Relaxed structures from a DFT study of interstitial H in amorphous In-Ga-Zn oxide (In:Ga:Zn = 1:4:1)

They can include metastable forms and reference structures, such as a clean host or a free molecule. Learned potentials proposed many of the starting structures, and made any amorphous part.

A periodic cell (Ga48HIn12O102Zn12, charge +1), relaxed in HSE06:
175
Lattice="12.821 0 0 0 12.821 0 0 0 12.821" pbc="T T T"
Ga 4.472 1.219 0.147
O 10.85 1.593 0.194
O 5.988 4.933 0.224
O 11.848 11.389 0.27
O 0.26 7.751 0.532
O 10.442 8.97 0.489
In 3.533 11.08 0.512
Ga 12.659 1.609 0.601
O 6.227 1.839 0.569
O 8.71 3.747 0.635
O 1.439 4.846 0.604
In 4.541 6.391 0.803
O 2.764 7.397 0.831
O 10.555 6.252 0.918
Zn 7.646 7.351 0.931
Ga 6.877 3.545 1.028
O 3.373 2.699 1.234
O 7.665 9.314 1.217
O 1.663 10.35 1.294
Ga 7.439 0.552 1.355
O 3.773 0.101 1.509
O 0.719 0.25 1.482
Ga 11.521 7.731 1.558
Ga 9.478 5.038 1.772
Ga 1.427 8.578 1.84
Ga 9.349 9.711 1.765
Ga 0.104 11.291 1.837
O 5.902 7.521 1.901
Zn 10.029 2.204 1.953
O 12.777 2.899 1.996
Ga 0.583 4.654 2.238
O 4.511 10.176 2.166
Zn 2.292 1.14 2.338
Ga 6.133 9.325 2.295
O 8.292 1.651 2.523
O 8.214 6.167 2.495
O 12.402 9.197 2.463
O 6.589 12.335 2.568
O 9.448 11.279 2.706
O 12.526 6.206 2.798
O 6.529 3.714 2.853
O 10.334 3.92 2.899
O 4.26 5.52 2.856
Zn 3.557 3.662 3.001
Zn 4.916 0.393 3.141
O 11.039 0.996 3.091
Zn 6.272 5.65 3.107
O 10.022 8.514 3.118
Ga 12.493 1.958 3.582
O 1.741 4.287 3.586
O 1.874 8.059 3.587
O 12.237 11.425 3.622
Ga 7.838 11.523 3.687
O 3.722 1.846 3.894
Ga 7.5 2.519 3.928
O 6.938 9.906 3.896
Ga 3.858 10.389 3.913
Ga 11.364 9.629 4.019
O 1.2 1.054 4.083
In 3.415 6.856 4.222
O 2.109 10.893 4.219
Ga 10.537 12.394 4.151
In 8.732 7.179 4.264
Ga 12.175 6.691 4.511
O 4.404 8.728 4.561
O 4.672 11.901 4.581
Ga 10.307 4.151 4.74
O 10.437 6.072 4.726
O 6.601 6.658 4.715
O 8.78 12.601 4.845
O 6.41 1.49 5.009
O 12.016 3.088 4.981
Ga 0.801 12.214 4.953
O 8.592 3.428 5.079
O 12.247 8.397 5.139
In 1.321 9.309 5.299
Zn 1.08 4.298 5.386
Ga 2.864 1.562 5.525
O 10.5 10.488 5.457
O 11.684 0.226 5.643
In 6.249 8.799 5.632
Ga 5.515 0.015 5.849
O 8.289 8.399 5.822
O 2.654 5.828 5.868
O 0.043 5.956 6.164
O 5.085 4.404 6.312
Ga 6.21 5.848 6.342
O 0.395 10.946 6.324
O 1.915 0.195 6.351
O 2.325 3.143 6.384
Ga 11.57 1.928 6.505
Zn 5.795 2.656 6.542
O 10.462 4.313 6.639
O 4.398 1.191 6.763
O 2.436 8.367 6.766
In 8.462 0.407 6.872
Ga 11.411 11.486 6.926
O 9.833 1.893 7.041
O 7.795 5.311 6.975
O 5.348 7.287 7.049
O 6.729 12.15 6.955
Ga 8.799 3.529 7.094
Ga 3.444 4.533 7.146
In 9.761 9.043 7.052
O 5.168 9.923 7.109
Ga 11.299 5.78 7.272
Ga 1.517 6.811 7.275
Ga 4.092 8.503 7.617
O 7.337 2.398 7.677
O 12.707 2.589 7.734
O 10.026 7.005 7.822
O 9.758 11.929 7.803
Ga 1.284 12.329 7.934
O 11.322 9.921 8.107
O 12.318 12.659 8.2
Zn 1.789 2.51 8.28
O 2.52 5.678 8.37
O 8.263 9.687 8.392
Ga 8.604 5.951 8.499
O 0.367 7.75 8.474
In 6.322 10.834 8.586
O 3.708 3.318 8.678
Zn 4.286 0.997 8.752
O 12.045 5.24 8.83
O 1.5 10.695 8.824
Ga 0.067 9.495 8.909
O 8.82 4.174 9.01
O 2.26 0.722 9.127
Ga 12.171 3.505 9.304
O 3.752 8.694 9.402
Ga 7.305 3.038 9.487
Ga 9.251 11.222 9.471
O 4.59 11.895 9.561
Ga 11.526 0.489 9.712
O 7.655 6.889 9.735
O 7.605 12.073 9.656
O 5.696 1.833 9.875
O 1.115 3.484 9.9
O 11.076 2.226 9.984
Ga 2.113 5.01 10.04
Zn 12.405 6.717 9.998
Ga 8.001 8.67 9.951
O 6.159 4.382 10.239
In 3.036 10.575 10.159
O 6.372 9.441 10.265
Ga 4.556 3.311 10.354
H 4.834 12.162 10.523
O 10.358 12.226 10.584
O 9.332 9.722 10.717
O 12.498 9.848 10.792
O 0.086 0.215 10.91
O 8.121 2.149 10.881
O 1.274 6.382 10.908
Ga 4.916 8.547 10.871
Ga 1.851 0.924 11.009
O 10.934 7.43 10.969
In 6.981 0.428 11.201
O 3.372 4.49 11.346
Ga 6.681 5.791 11.328
O 10.836 4.624 11.381
O 3.503 1.908 11.486
Ga 10.886 9.171 11.533
In 9.852 2.907 11.591
O 5.315 7.009 11.694
Ga 0.249 11.39 11.701
O 2.132 11.849 11.678
O 3.87 9.7 11.846
Ga 10.069 6.136 11.931
O 5.172 12.532 12.027
O 8.235 6.401 12.204
O 1.107 2.172 12.252
Zn 10.242 12.505 12.528
Ga 2.437 3.405 12.617
Ga 1.434 6.547 12.684
O 8.334 12.694 12.784

A periodic cell (Ga48HIn12O102Zn12, charge +1), relaxed in r2SCAN:
175
Lattice="12.821 0 0 0 12.821 0 0 0 12.821" pbc="T T T"
O 6.062 4.975 0.131
O 10.866 1.6 0.211
O 11.839 11.37 0.25
Ga 4.436 1.301 0.294
O 6.265 1.858 0.485
O 8.758 3.816 0.532
O 0.239 7.806 0.516
O 10.412 8.949 0.479
In 3.584 11.22 0.482
Ga 12.679 1.603 0.643
O 1.413 4.891 0.606
In 4.507 6.32 0.72
O 10.613 6.223 0.84
O 2.769 7.436 0.811
Ga 6.926 3.56 0.925
Zn 7.687 7.346 0.865
O 7.642 9.363 1.061
O 3.528 2.852 1.199
O 1.666 10.394 1.228
Ga 7.405 0.538 1.352
O 0.69 0.231 1.551
Ga 11.507 7.74 1.569
O 3.791 0.164 1.664
Ga 9.518 5.055 1.739
Ga 9.319 9.728 1.741
O 5.916 7.511 1.768
Ga 1.438 8.629 1.808
Zn 10.064 2.207 1.943
Ga 0.063 11.252 1.854
O 0.01 2.91 2.047
O 4.487 10.163 2.086
Ga 0.56 4.699 2.241
Ga 6.111 9.323 2.183
O 8.306 1.704 2.418
O 8.281 6.237 2.437
O 12.395 9.273 2.443
Zn 2.297 0.938 2.538
O 6.542 12.352 2.591
O 6.636 3.837 2.73
O 9.428 11.287 2.684
O 4.272 5.505 2.782
O 12.456 6.247 2.769
O 10.362 3.941 2.881
Zn 3.522 3.665 3
Zn 6.285 5.724 2.998
O 10.032 8.515 3.088
O 11.014 1.031 3.154
Zn 5.138 0.586 3.592
Ga 12.491 1.962 3.615
O 1.76 4.489 3.605
O 1.779 8.028 3.571
O 12.195 11.447 3.663
Ga 7.804 11.543 3.673
Ga 7.554 2.628 3.824
O 6.974 9.859 3.76
Ga 3.82 10.404 3.827
O 3.625 1.914 3.935
Ga 11.344 9.652 4.034
In 3.322 6.782 4.132
O 1.158 1.034 4.176
O 2.047 10.882 4.176
Ga 10.524 12.403 4.193
In 8.769 7.17 4.272
O 4.345 8.683 4.416
Ga 12.217 6.719 4.511
Ga 10.352 4.164 4.742
O 6.612 6.644 4.654
O 4.581 11.851 4.68
O 6.406 1.603 4.757
O 10.478 6.082 4.786
O 8.762 12.613 4.818
O 12.048 3.11 5.013
O 8.646 3.45 5.04
Ga 0.746 12.188 5.018
O 12.235 8.422 5.145
In 1.33 9.299 5.318
Zn 1.075 4.31 5.406
In 6.233 8.748 5.433
O 10.466 10.496 5.482
Ga 2.837 1.553 5.585
O 11.663 0.218 5.719
O 8.282 8.437 5.793
O 2.685 5.849 5.908
O 0.063 5.979 6.163
Zn 5.769 2.485 6.335
O 5.096 4.341 6.335
Ga 6.181 5.82 6.285
O 1.915 0.137 6.401
O 2.286 3.149 6.428
O 0.372 10.905 6.378
Ga 4.906 12.075 6.469
Ga 11.533 1.952 6.555
O 4.373 1.097 6.689
O 10.474 4.28 6.67
In 8.342 0.406 6.805
O 2.48 8.418 6.842
O 5.11 10.045 6.77
O 7.803 5.324 6.878
O 6.69 12.065 6.895
O 9.783 1.848 7.049
Ga 8.765 3.505 7.049
O 5.398 7.343 6.969
Ga 11.363 11.465 6.98
In 9.672 9.097 7.12
Ga 3.465 4.502 7.181
Ga 11.274 5.803 7.243
Ga 1.566 6.813 7.289
Ga 4.179 8.593 7.516
O 7.278 2.367 7.6
O 12.657 2.574 7.816
O 9.985 7.012 7.843
O 9.592 11.793 7.795
Ga 1.281 12.317 8.002
O 11.316 9.899 8.151
Zn 1.728 2.532 8.33
O 12.289 12.582 8.283
O 2.583 5.699 8.408
Ga 8.545 5.933 8.442
O 0.425 7.795 8.46
O 8.04 9.484 8.495
In 6.32 10.735 8.513
O 4.489 11.926 8.621
Zn 4.275 1.102 8.699
O 3.678 3.268 8.711
O 12.109 5.293 8.778
Ga 0.128 9.545 8.915
O 1.608 10.699 8.888
O 8.76 4.154 8.961
O 2.223 0.751 9.181
O 4.585 9.153 9.255
Ga 7.264 2.986 9.438
Ga 12.115 3.584 9.378
Ga 9.199 11.287 9.56
O 7.539 6.864 9.664
Ga 11.55 0.516 9.775
O 7.457 11.875 9.82
O 5.677 1.803 9.882
Zn 12.417 6.782 9.945
O 11.056 2.24 9.996
O 1.081 3.527 9.956
Ga 2.104 5.042 10.067
Ga 8.155 8.537 10.096
In 3.332 10.969 10.066
O 6.136 4.354 10.195
Ga 4.538 3.301 10.4
O 10.295 12.32 10.612
O 9.448 9.733 10.673
O 8.102 2.08 10.823
O 12.566 9.882 10.804
O 1.276 6.451 10.892
O 10.955 7.467 10.94
O 0.077 0.255 11.005
Ga 4.963 8.603 10.997
Ga 1.852 1.001 11.052
O 6.741 9.261 11.138
In 6.822 0.428 11.233
O 10.828 4.614 11.23
Ga 6.666 5.808 11.236
O 3.373 4.553 11.371
O 3.516 1.965 11.523
In 9.811 2.892 11.577
O 5.165 6.924 11.553
Ga 10.987 9.206 11.566
O 3.844 9.808 11.734
Ga 0.339 11.4 11.74
O 2.197 11.953 11.666
Ga 10.106 6.128 11.866
H 7.058 9.609 11.997
O 8.263 6.52 12.067
O 5.058 12.531 12.178
O 1.128 2.213 12.324
Ga 2.459 3.459 12.647
Zn 10.216 12.51 12.569
Ga 1.414 6.595 12.674
O 8.288 12.643 12.776

A periodic cell (Ga48HIn12O102Zn12, charge +1), relaxed in HSE06:
175
Lattice="12.821 0 0 0 12.821 0 0 0 12.821" pbc="T T T"
O 10.868 1.614 0.211
O 6.043 4.991 0.155
O 11.859 11.392 0.249
Ga 4.442 1.299 0.298
O 6.258 1.881 0.507
O 8.746 3.825 0.545
O 0.254 7.79 0.526
O 10.425 8.977 0.463
In 3.592 11.222 0.476
Ga 12.681 1.614 0.64
O 1.417 4.881 0.611
In 4.517 6.347 0.746
O 2.775 7.428 0.797
Ga 6.919 3.579 0.941
O 10.589 6.251 0.856
Zn 7.687 7.346 0.88
O 7.65 9.362 1.069
O 3.516 2.844 1.202
O 1.679 10.397 1.238
Ga 7.398 0.561 1.352
O 0.685 0.248 1.557
O 3.775 0.158 1.643
Ga 11.513 7.755 1.557
Ga 9.511 5.061 1.744
Ga 9.328 9.728 1.736
O 5.918 7.525 1.784
Ga 1.443 8.631 1.802
Ga 0.079 11.264 1.845
Zn 10.065 2.21 1.955
O 12.804 2.912 2.045
O 4.497 10.172 2.085
Ga 0.558 4.691 2.242
Ga 6.119 9.335 2.187
O 8.302 1.717 2.426
O 12.401 9.272 2.43
Zn 2.301 0.942 2.538
O 8.281 6.243 2.453
O 6.555 12.371 2.595
O 6.636 3.851 2.744
O 9.433 11.278 2.686
O 4.264 5.53 2.807
O 12.467 6.238 2.777
O 10.349 3.949 2.886
Zn 3.515 3.671 2.998
Zn 6.283 5.734 3.019
O 10.043 8.519 3.076
O 11.012 1.021 3.158
Zn 5.149 0.592 3.614
Ga 12.488 1.955 3.61
O 1.745 4.445 3.6
O 1.812 8.048 3.559
O 12.206 11.442 3.653
Ga 7.811 11.544 3.661
Ga 7.553 2.641 3.828
O 6.966 9.874 3.764
Ga 3.832 10.407 3.825
O 3.618 1.905 3.941
Ga 11.356 9.652 4.021
O 1.151 1.03 4.177
In 3.339 6.813 4.152
O 2.067 10.883 4.192
Ga 10.529 12.391 4.191
In 8.782 7.178 4.267
O 4.362 8.695 4.43
Ga 12.207 6.715 4.51
Ga 10.345 4.162 4.745
O 6.63 6.651 4.671
O 4.593 11.847 4.685
O 6.404 1.625 4.763
O 10.473 6.083 4.785
O 8.767 12.591 4.823
O 12.028 3.096 5.008
O 8.644 3.452 5.048
Ga 0.751 12.187 5.014
O 12.259 8.422 5.115
In 1.336 9.303 5.306
Zn 1.089 4.32 5.405
In 6.248 8.752 5.437
O 10.48 10.491 5.472
Ga 2.836 1.55 5.589
O 11.658 0.206 5.717
O 8.297 8.459 5.764
O 2.679 5.855 5.897
O 0.055 5.983 6.165
O 5.096 4.352 6.348
Ga 6.182 5.827 6.293
O 1.904 0.145 6.404
Zn 5.772 2.486 6.355
O 2.291 3.15 6.43
O 0.378 10.903 6.365
Ga 11.527 1.942 6.537
Ga 4.92 12.079 6.463
O 4.369 1.087 6.696
O 10.465 4.284 6.666
In 8.362 0.397 6.796
O 2.48 8.417 6.824
O 5.132 10.054 6.778
O 7.789 5.318 6.898
O 6.688 12.106 6.927
O 9.781 1.844 7.038
O 5.394 7.355 6.955
Ga 11.37 11.451 6.968
Ga 8.762 3.502 7.053
In 9.655 9.104 7.12
Ga 3.464 4.501 7.182
Ga 11.265 5.802 7.241
Ga 1.566 6.817 7.287
Ga 4.18 8.604 7.502
O 7.284 2.367 7.611
O 12.653 2.547 7.803
O 9.973 7.013 7.825
O 9.587 11.774 7.795
Ga 1.271 12.319 8.002
O 11.321 9.879 8.117
Zn 1.734 2.523 8.325
O 12.28 12.568 8.281
O 2.573 5.691 8.397
Ga 8.549 5.926 8.447
O 0.437 7.788 8.474
O 7.99 9.465 8.453
In 6.324 10.762 8.513
O 4.489 11.904 8.649
Zn 4.278 1.08 8.711
O 3.684 3.271 8.712
O 12.068 5.282 8.785
Ga 0.119 9.536 8.907
O 1.593 10.697 8.88
O 8.758 4.149 8.959
O 2.222 0.745 9.179
Ga 12.121 3.564 9.343
O 4.533 9.13 9.254
Ga 7.269 2.984 9.445
Ga 9.207 11.308 9.567
O 7.557 6.854 9.677
Ga 11.558 0.523 9.772
O 7.462 11.858 9.843
O 5.681 1.799 9.886
O 1.076 3.528 9.929
O 11.063 2.244 10.002
Zn 12.419 6.758 9.953
Ga 2.108 5.03 10.059
Ga 8.128 8.547 10.056
In 3.309 10.934 10.052
O 6.142 4.341 10.225
Ga 4.54 3.291 10.397
O 9.45 9.716 10.614
O 10.308 12.324 10.613
O 8.108 2.076 10.825
O 12.547 9.884 10.791
O 1.277 6.425 10.899
O 10.953 7.453 10.947
O 0.089 0.25 10.986
Ga 4.951 8.596 10.986
Ga 1.863 0.985 11.054
O 6.731 9.254 11.118
In 6.83 0.427 11.237
O 10.796 4.617 11.266
Ga 6.655 5.805 11.255
O 3.365 4.526 11.356
O 3.521 1.946 11.526
Ga 10.97 9.193 11.538
In 9.807 2.894 11.579
O 5.164 6.931 11.567
O 3.864 9.825 11.727
Ga 0.33 11.399 11.723
O 2.194 11.934 11.651
Ga 10.085 6.133 11.882
H 7.047 9.604 11.97
O 8.245 6.505 12.086
O 5.094 12.542 12.206
O 1.131 2.207 12.313
Ga 2.46 3.449 12.646
Zn 10.222 12.532 12.57
Ga 1.421 6.579 12.677
O 8.288 12.666 12.784

A periodic cell (Ga48HIn12O102Zn12, charge +1), relaxed in r2SCAN:
175
Lattice="12.821 0 0 0 12.821 0 0 0 12.821" pbc="T T T"
O 6.052 4.966 0.127
H 7.984 11.523 0.082
O 8.264 12.458 0.066
O 10.844 1.563 0.193
Ga 4.432 1.327 0.31
O 11.861 11.305 0.251
O 6.298 1.871 0.49
O 0.277 7.799 0.515
O 10.424 8.92 0.523
In 3.617 11.197 0.462
Ga 12.68 1.582 0.632
O 8.78 3.789 0.563
O 1.43 4.883 0.586
In 4.547 6.354 0.739
O 10.657 6.208 0.85
O 2.798 7.436 0.774
Ga 6.937 3.587 0.929
Zn 7.679 7.416 0.861
O 7.661 9.42 1.135
O 3.604 2.901 1.165
O 1.679 10.381 1.205
Ga 7.289 0.565 1.421
O 0.655 0.199 1.554
O 3.738 0.157 1.611
Ga 11.559 7.723 1.567
Ga 9.518 5.081 1.742
O 5.936 7.53 1.823
Ga 1.492 8.615 1.784
Ga 9.351 9.687 1.812
Zn 10.05 2.237 1.927
Ga 0.074 11.207 1.864
O 12.765 2.914 1.996
O 4.5 10.185 2.122
Ga 0.568 4.677 2.213
Ga 6.121 9.339 2.244
O 8.308 1.659 2.437
O 8.273 6.252 2.435
O 12.414 9.255 2.467
Zn 2.282 0.832 2.574
O 6.638 3.822 2.737
O 9.431 11.288 2.701
O 6.516 12.326 2.656
O 4.269 5.515 2.803
O 12.505 6.24 2.771
O 10.34 3.947 2.882
Zn 3.532 3.642 2.99
Zn 6.285 5.714 3.021
O 11.012 1.055 3.124
O 10.034 8.509 3.152
O 1.847 8.053 3.543
Ga 12.492 1.99 3.591
O 1.741 4.344 3.566
O 12.163 11.439 3.66
Ga 7.822 11.52 3.723
Zn 5.176 0.563 3.751
Ga 7.568 2.636 3.839
O 6.986 9.853 3.837
Ga 3.82 10.419 3.851
O 3.66 1.866 3.95
Ga 11.34 9.651 4.058
O 2.041 10.923 4.137
O 1.146 1.042 4.159
In 3.395 6.834 4.178
Ga 10.522 12.44 4.158
In 8.741 7.15 4.289
Ga 12.207 6.705 4.503
O 4.388 8.722 4.464
Ga 10.353 4.17 4.74
O 6.589 6.624 4.687
O 6.466 1.603 4.826
O 10.474 6.08 4.759
O 4.591 11.807 4.79
O 8.781 12.605 4.841
O 12.043 3.12 4.998
O 8.62 3.526 5.033
Ga 0.715 12.213 5.019
O 12.233 8.402 5.15
In 1.307 9.323 5.26
Zn 1.109 4.295 5.379
In 6.241 8.753 5.53
O 10.459 10.457 5.526
Ga 2.872 1.535 5.606
O 11.675 0.234 5.687
O 2.688 5.796 5.858
O 8.273 8.359 5.859
O 0.074 5.958 6.144
Ga 6.189 5.803 6.324
O 0.343 10.907 6.345
O 1.921 0.13 6.389
Zn 5.775 2.468 6.399
O 2.297 3.125 6.425
O 5.112 4.318 6.356
Ga 11.537 1.963 6.544
Ga 4.898 12.009 6.594
O 4.389 1.066 6.735
O 10.478 4.295 6.666
O 2.451 8.356 6.694
In 8.332 0.421 6.831
O 7.808 5.323 6.944
O 6.704 12.027 6.921
O 9.772 1.887 6.959
Ga 8.769 3.527 7.044
O 5.365 7.304 7.01
O 5.132 9.968 6.958
Ga 11.352 11.505 6.978
In 9.784 9.017 7.068
Ga 3.461 4.5 7.16
Ga 11.323 5.776 7.254
Ga 1.532 6.811 7.253
O 7.302 2.382 7.636
Ga 4.086 8.511 7.553
O 12.651 2.615 7.803
O 10.049 6.991 7.843
O 9.695 11.991 7.832
Ga 1.276 12.358 8.001
O 11.288 9.963 8.204
O 12.302 12.658 8.25
Zn 1.717 2.554 8.329
O 2.534 5.684 8.364
O 0.387 7.806 8.418
Ga 8.611 5.937 8.48
O 8.323 9.662 8.458
In 6.412 10.757 8.612
Zn 4.23 1.077 8.734
O 3.665 3.294 8.709
O 4.488 11.874 8.682
O 12.137 5.291 8.8
Ga 0.097 9.546 8.916
O 1.526 10.737 8.866
O 8.809 4.148 8.998
O 2.217 0.776 9.177
O 3.803 8.784 9.324
Ga 12.116 3.578 9.393
Ga 7.294 3.021 9.454
Ga 9.256 11.247 9.502
O 7.647 6.884 9.707
Ga 11.549 0.499 9.773
O 5.663 1.843 9.842
O 7.576 12.045 9.764
Zn 12.414 6.812 9.94
O 11.053 2.227 10.003
O 1.076 3.512 9.981
Ga 2.085 5.044 10.038
Ga 8.064 8.648 10.031
In 3.249 10.805 10.023
O 6.156 4.383 10.197
O 6.408 9.416 10.288
Ga 4.539 3.343 10.379
O 10.33 12.268 10.627
Ga 4.887 8.563 10.833
O 9.329 9.771 10.826
O 12.539 9.862 10.811
O 8.071 2.098 10.89
O 1.267 6.449 10.875
O 10.95 7.486 10.939
O 0.075 0.24 11.024
In 6.729 0.478 11.131
Ga 1.867 0.973 11.058
O 10.843 4.627 11.239
O 3.372 4.57 11.341
Ga 6.708 5.828 11.255
O 3.542 1.955 11.508
In 9.815 2.918 11.568
O 5.305 7.018 11.634
Ga 10.931 9.217 11.583
O 2.213 11.923 11.634
O 3.927 9.826 11.742
Ga 0.362 11.366 11.735
Ga 10.12 6.148 11.876
O 8.282 6.462 12.148
O 1.167 2.18 12.347
O 5.17 12.563 12.278
Zn 10.363 12.497 12.542
Ga 2.483 3.461 12.629
Ga 1.44 6.585 12.652

A periodic cell (Ga48HIn12O102Zn12, charge +1), relaxed in HSE06:
175
Lattice="12.821 0 0 0 12.821 0 0 0 12.821" pbc="T T T"
O 6.037 4.989 0.146
H 7.987 11.547 0.093
O 8.271 12.475 0.084
O 10.849 1.575 0.195
O 11.883 11.328 0.25
Ga 4.435 1.319 0.303
O 6.288 1.893 0.506
O 0.285 7.779 0.527
O 10.44 8.948 0.513
In 3.615 11.188 0.457
Ga 12.684 1.591 0.634
O 8.762 3.803 0.568
O 1.435 4.872 0.594
In 4.556 6.386 0.753
O 2.799 7.429 0.766
Ga 6.925 3.605 0.938
O 10.626 6.236 0.866
Zn 7.68 7.416 0.875
O 7.673 9.419 1.149
O 3.592 2.886 1.165
O 1.69 10.378 1.221
Ga 7.281 0.586 1.418
O 3.711 0.145 1.567
O 0.651 0.217 1.567
Ga 11.559 7.735 1.56
Ga 9.507 5.083 1.746
O 5.936 7.547 1.83
Ga 1.487 8.613 1.787
Ga 9.363 9.687 1.811
Zn 10.052 2.233 1.94
Ga 0.088 11.219 1.857
O 12.75 2.914 2.001
O 4.513 10.199 2.124
Ga 0.569 4.669 2.217
Ga 6.13 9.351 2.244
O 8.3 1.676 2.439
O 8.272 6.257 2.45
O 12.419 9.252 2.456
Zn 2.292 0.837 2.573
O 6.633 3.836 2.744
O 9.438 11.278 2.711
O 6.528 12.349 2.663
O 4.263 5.538 2.815
O 12.512 6.226 2.78
O 10.329 3.951 2.883
Zn 3.533 3.647 2.982
Zn 6.281 5.726 3.036
O 11.011 1.044 3.131
O 10.046 8.509 3.144
O 1.865 8.062 3.539
Ga 12.492 1.976 3.589
O 1.737 4.316 3.563
O 12.173 11.429 3.654
Ga 7.828 11.521 3.713
Zn 5.197 0.566 3.792
Ga 7.567 2.653 3.838
O 6.973 9.87 3.84
Ga 3.835 10.42 3.855
O 3.654 1.85 3.951
Ga 11.353 9.648 4.05
O 1.142 1.034 4.163
In 3.397 6.849 4.186
O 2.06 10.918 4.159
Ga 10.526 12.427 4.16
In 8.752 7.155 4.286
Ga 12.202 6.703 4.502
O 4.393 8.723 4.474
Ga 10.35 4.169 4.739
O 6.604 6.629 4.699
O 6.471 1.63 4.834
O 10.473 6.081 4.756
O 4.601 11.802 4.805
O 8.786 12.583 4.849
O 12.028 3.106 4.99
O 8.62 3.532 5.034
Ga 0.72 12.207 5.02
O 12.26 8.402 5.126
In 1.318 9.323 5.258
Zn 1.122 4.305 5.377
In 6.249 8.751 5.526
O 10.474 10.446 5.523
Ga 2.87 1.53 5.607
O 11.672 0.222 5.685
O 8.281 8.38 5.831
O 2.685 5.805 5.853
O 0.068 5.961 6.147
Ga 6.189 5.81 6.329
O 0.351 10.904 6.338
O 1.911 0.137 6.395
Zn 5.78 2.474 6.419
O 2.303 3.125 6.424
O 5.109 4.331 6.37
Ga 11.529 1.954 6.523
Ga 4.908 12.01 6.602
O 4.386 1.064 6.736
O 10.473 4.297 6.658
O 2.451 8.359 6.697
In 8.35 0.413 6.825
O 9.767 1.886 6.944
Ga 8.768 3.528 7.042
O 7.796 5.32 6.955
O 5.364 7.314 7.001
O 5.157 9.971 6.958
Ga 11.357 11.492 6.975
O 6.702 12.063 6.96
In 9.771 9.024 7.064
Ga 3.458 4.501 7.161
Ga 11.315 5.774 7.25
Ga 1.532 6.816 7.255
Ga 4.094 8.524 7.544
O 7.31 2.387 7.646
O 12.645 2.588 7.787
O 10.039 6.992 7.818
O 9.697 11.983 7.835
Ga 1.268 12.353 8
O 11.294 9.946 8.178
Zn 1.72 2.543 8.321
O 12.297 12.643 8.251
O 2.52 5.674 8.356
O 0.392 7.795 8.434
O 8.313 9.667 8.441
Ga 8.612 5.936 8.477
In 6.413 10.767 8.617
Zn 4.229 1.063 8.737
O 3.667 3.298 8.708
O 4.48 11.858 8.682
O 12.091 5.274 8.807
Ga 0.091 9.536 8.911
O 1.516 10.732 8.866
O 8.807 4.152 8.99
O 2.214 0.768 9.175
O 3.805 8.788 9.315
Ga 12.118 3.554 9.358
Ga 7.3 3.029 9.457
Ga 9.251 11.251 9.506
O 7.66 6.882 9.708
Ga 11.545 0.5 9.767
O 5.664 1.842 9.841
O 7.572 12.025 9.792
O 11.053 2.228 10.005
O 1.069 3.509 9.952
Ga 2.086 5.028 10.031
Zn 12.415 6.783 9.95
Ga 8.055 8.649 10.004
In 3.237 10.795 10.011
O 6.16 4.374 10.221
O 6.402 9.408 10.263
Ga 4.539 3.334 10.373
O 10.333 12.267 10.625
Ga 4.885 8.568 10.824
O 9.332 9.755 10.794
O 12.522 9.86 10.802
O 8.075 2.1 10.889
O 1.266 6.419 10.885
O 10.948 7.468 10.949
O 0.078 0.237 11.005
In 6.735 0.488 11.123
Ga 1.869 0.96 11.057
O 3.362 4.54 11.329
O 10.812 4.627 11.277
Ga 6.695 5.833 11.266
O 3.542 1.935 11.506
In 9.814 2.916 11.572
O 5.296 7.027 11.633
Ga 10.919 9.2 11.563
O 2.202 11.907 11.62
O 3.942 9.847 11.726
Ga 0.349 11.366 11.712
Ga 10.099 6.149 11.892
O 8.264 6.47 12.151
O 1.165 2.175 12.336
O 5.21 12.572 12.29
Zn 10.373 12.51 12.54
Ga 2.482 3.449 12.629
Ga 1.444 6.569 12.658
